Relaxed point defects in ScInTe2 (R-3m)

Each is one defect in a periodic cell, named by the atoms that it adds and removes. Nearby atoms may have rearranged, and its site needn't be the most stable one. Unless it was free, the lattice is the bulk crystal's, which may come from another functional.

One Sc vacancy (In12Sc11Te24), relaxed in r2SCAN+rVV10:
47
Lattice="-8.3964 2.4238 -7.8899 -2.0991 -8.4834 -7.8899 8.3964 4.8477 31.5595" pbc="T T T"
Te -6.3 -6.046 -9.583
Te -8.386 -2.433 -9.583
Sc -4.181 -4.877 -7.89
Sc -6.314 -1.183 -7.89
Te -6.304 -3.639 -6.231
In -2.108 -6.095 -4.083
In -6.333 1.222 -4.083
In -4.147 -2.394 -3.761
Te -4.219 -4.873 -1.691
Te -6.33 -1.218 -1.691
Te -2.141 -1.236 -1.707
Sc -2.101 -3.631 -0.016
Sc -4.195 -0.004 -0.016
Te -0.013 -2.461 1.68
Te -4.199 -2.425 1.651
Te -2.138 1.219 1.68
In 0.012 -4.786 3.752
In -2.104 -1.215 3.803
In -4.138 2.403 3.752
Te -2.088 -3.628 6.218
Te -4.185 0.006 6.218
Te -0.001 -0.001 6.201
Sc -4.184 -2.416 7.897
Sc -0.006 -2.413 7.89
Sc -2.093 1.201 7.89
Sc 2.085 1.204 7.883
Te -2.098 -1.211 9.579
Te 2.086 -1.218 9.562
Te -0.011 2.416 9.562
In 2.039 -3.615 12.028
In 0.005 0.003 11.977
In -2.111 3.574 12.028
Te 0.039 -2.431 14.1
Te -2.086 1.249 14.1
Te 2.1 1.213 14.129
Sc 2.096 -1.208 15.796
Sc 0.002 2.419 15.796
Sc 4.198 2.424 15.78
Te 0.042 0.024 17.486
Te 4.231 0.006 17.47
Te 2.12 3.661 17.47
In 2.048 1.182 19.541
In 4.234 -2.434 19.863
In 0.009 4.883 19.863
Te 4.204 2.427 22.011
Te 6.287 1.221 25.363
Te 4.201 4.834 25.363

One Te vacancy (In12Sc12Te23), relaxed in r2SCAN+rVV10:
47
Lattice="-8.3964 2.4238 -7.8899 -2.0991 -8.4834 -7.8899 8.3964 4.8477 31.5595" pbc="T T T"
Te -6.346 -6.069 -9.611
Te -8.429 -2.461 -9.611
Sc -8.319 -4.803 -7.857
Te -6.299 -3.637 -6.239
In -4.184 -2.416 -4.006
In -2.121 -6.607 -3.396
In -6.783 1.466 -3.396
Te -4.195 -4.884 -1.715
Te -6.327 -1.19 -1.715
Te -2.109 -1.218 -1.713
Sc -6.277 -3.624 -0.023
Sc -2.099 -3.625 -0.021
Sc -4.188 -0.005 -0.021
Te -4.187 -2.417 1.647
Te -0.01 -2.435 1.611
Te -2.114 1.209 1.611
In -0.037 -4.814 3.874
In -4.188 2.375 3.874
In -1.64 -0.947 4.548
Te -2.103 -3.603 6.217
Te -4.171 -0.02 6.217
Sc -0.014 -2.533 7.945
Sc -2.201 1.254 7.945
Te -2.079 -1.2 9.501
Te 2.054 -1.193 9.467
Te -0.006 2.376 9.467
In 2.159 -3.63 11.801
In 0.005 0.003 11.832
In -2.064 3.685 11.801
Te -0.001 -2.431 14.066
Te -2.106 1.214 14.066
Te 2.108 1.217 14.088
Sc 2.051 -1.203 15.765
Sc -0.016 2.378 15.765
Te -0.005 -0.003 17.414
Te 4.179 0.019 17.445
Te 2.106 3.61 17.445
In 4.157 -2.446 19.683
In 2.04 1.178 19.704
In -0.04 4.823 19.683
Te 4.187 2.418 21.967
Sc 4.221 -0.02 23.65
Sc 2.093 3.665 23.65
Sc 6.247 3.607 23.698
Te 6.286 1.166 25.345
Te 4.152 4.861 25.345
Sc 8.385 4.841 31.537
